Relaxed surfaces of Zr4PTe5 (C2/m)

Miller indices refer to the conventional cell with roughly a = 17.6 Å, b = 3.9 Å, c = 8.1 Å, beta = 102.0°. A slab's termination, or an adsorbate's site, needn't be the most stable one. Unless it was free, the lattice is the bulk crystal's, which may come from another functional.

A (100) slab with H added as an adsorbate (1 H, 2 P, 10 Te and 8 Zr atoms), relaxed in r2SCAN with the first 14 atoms held:
21
Lattice="7.7803 0 0 0 8.0987 0 0 0 20.9022" pbc="T T F"
Te 0 0.208 6.258
Te 3.89 0.208 6.258
Te 0 4.169 6.256
Te 3.89 4.169 6.256
Zr 1.945 6.237 6.72
Zr 5.835 6.237 6.72
Te 1.945 2.187 9.201
Te 5.835 2.187 9.201
Zr 0 4.443 9.201
Zr 3.89 4.443 9.201
P 1.945 6.236 9.201
P 5.835 6.236 9.201
Zr 0 8.028 9.202
Zr 3.89 8.028 9.202
H 1.945 2.186 10.875
Zr 1.945 6.235 11.666
Zr 5.835 6.234 11.665
Te 0.001 0.203 12.148
Te 3.889 0.203 12.148
Te 0 4.167 12.146
Te 3.89 4.167 12.146

A (100) slab with H added as an adsorbate (1 H, 2 P, 10 Te and 8 Zr atoms), relaxed in r2SCAN with the first 14 atoms held:
21
Lattice="7.7803 0 0 0 8.0987 0 0 0 20.9022" pbc="T T F"
Te 0 0.208 6.258
Te 3.89 0.208 6.258
Te 0 4.169 6.256
Te 3.89 4.169 6.256
Zr 1.945 6.237 6.72
Zr 5.835 6.237 6.72
Te 1.945 2.187 9.201
Te 5.835 2.187 9.201
Zr 0 4.443 9.201
Zr 3.89 4.443 9.201
P 1.945 6.236 9.201
P 5.835 6.236 9.201
Zr 0 8.028 9.202
Zr 3.89 8.028 9.202
Zr 5.835 6.233 11.679
Zr 1.945 6.234 11.921
Te 3.912 0.229 12.112
Te 7.759 0.229 12.112
Te 3.91 4.139 12.11
Te 7.76 4.139 12.11
H 1.945 6.232 13.778

A (100) slab with H added as an adsorbate (1 H, 2 P, 10 Te and 8 Zr atoms), relaxed in r2SCAN with the first 14 atoms held:
21
Lattice="7.7803 0 0 0 8.0987 0 0 0 20.9022" pbc="T T F"
Te 0 0.208 6.258
Te 3.89 0.208 6.258
Te 0 4.169 6.256
Te 3.89 4.169 6.256
Zr 1.945 6.237 6.72
Zr 5.835 6.237 6.72
Te 1.945 2.187 9.201
Te 5.835 2.187 9.201
Zr 0 4.443 9.201
Zr 3.89 4.443 9.201
P 1.945 6.236 9.201
P 5.835 6.236 9.201
Zr 0 8.028 9.202
Zr 3.89 8.028 9.202
Zr 1.998 6.192 11.663
Zr 5.803 6.251 11.666
Te 3.92 4.162 12.143
Te 3.843 0.228 12.19
Te 0.182 0.342 12.179
Te 7.764 4.252 12.21
H 6.339 7.956 12.752

A (100) slab with CH3 added as an adsorbate (1 C, 3 H, 2 P, 10 Te and 8 Zr atoms), relaxed in r2SCAN with the first 14 atoms held:
24
Lattice="7.7803 0 0 0 8.0987 0 0 0 20.9022" pbc="T T F"
Te 0 0.208 6.258
Te 3.89 0.208 6.258
Te 0 4.169 6.256
Te 3.89 4.169 6.256
Zr 1.945 6.237 6.72
Zr 5.835 6.237 6.72
Te 1.945 2.187 9.201
Te 5.835 2.187 9.201
Zr 0 4.443 9.201
Zr 3.89 4.443 9.201
P 1.945 6.236 9.201
P 5.835 6.236 9.201
Zr 0 8.028 9.202
Zr 3.89 8.028 9.202
Zr 5.841 6.229 11.659
Te 3.929 0.236 12.108
Te 7.752 0.238 12.108
Te 3.917 4.132 12.107
Te 7.765 4.129 12.107
Zr 1.947 6.247 12.221
C 1.926 6.333 14.449
H 0.988 5.929 14.839
H 2.027 7.357 14.817
H 2.741 5.739 14.87

A (100) slab with CH3 added as an adsorbate (1 C, 3 H, 2 P, 10 Te and 8 Zr atoms), relaxed in r2SCAN with the first 14 atoms held:
24
Lattice="7.7803 0 0 0 8.0987 0 0 0 20.9022" pbc="T T F"
Te 0 0.208 6.258
Te 3.89 0.208 6.258
Te 0 4.169 6.256
Te 3.89 4.169 6.256
Zr 1.945 6.237 6.72
Zr 5.835 6.237 6.72
Te 1.945 2.187 9.201
Te 5.835 2.187 9.201
Zr 0 4.443 9.201
Zr 3.89 4.443 9.201
P 1.945 6.236 9.201
P 5.835 6.236 9.201
Zr 0 8.028 9.202
Zr 3.89 8.028 9.202
Zr 2.008 6.158 11.67
Zr 5.772 6.164 11.673
Te 0.002 0.074 12.209
Te 3.885 0.155 12.214
Te 3.893 4.089 12.153
Te 7.778 4.167 12.168
C 0.067 1.084 14.13
H 0.978 1.673 14.143
H 6.962 1.709 14.19
H 0.07 0.304 14.885

A (100) slab (2 P, 10 Te and 8 Zr atoms), relaxed in r2SCAN with the first 14 atoms held:
20
Lattice="7.7803 0 0 0 8.0987 0 0 0 20.9022" pbc="T T F"
Te 0 0.208 6.258
Te 3.89 0.208 6.258
Te 0 4.169 6.256
Te 3.89 4.169 6.256
Zr 1.945 6.237 6.72
Zr 5.835 6.237 6.72
Te 1.945 2.187 9.201
Te 5.835 2.187 9.201
Zr 0 4.443 9.201
Zr 3.89 4.443 9.201
P 1.945 6.236 9.201
P 5.835 6.236 9.201
Zr 0 8.028 9.202
Zr 3.89 8.028 9.202
Zr 1.946 6.237 11.683
Zr 5.836 6.236 11.681
Te 0.001 0.206 12.147
Te 3.891 0.206 12.147
Te 0.001 4.168 12.146
Te 3.89 4.169 12.147
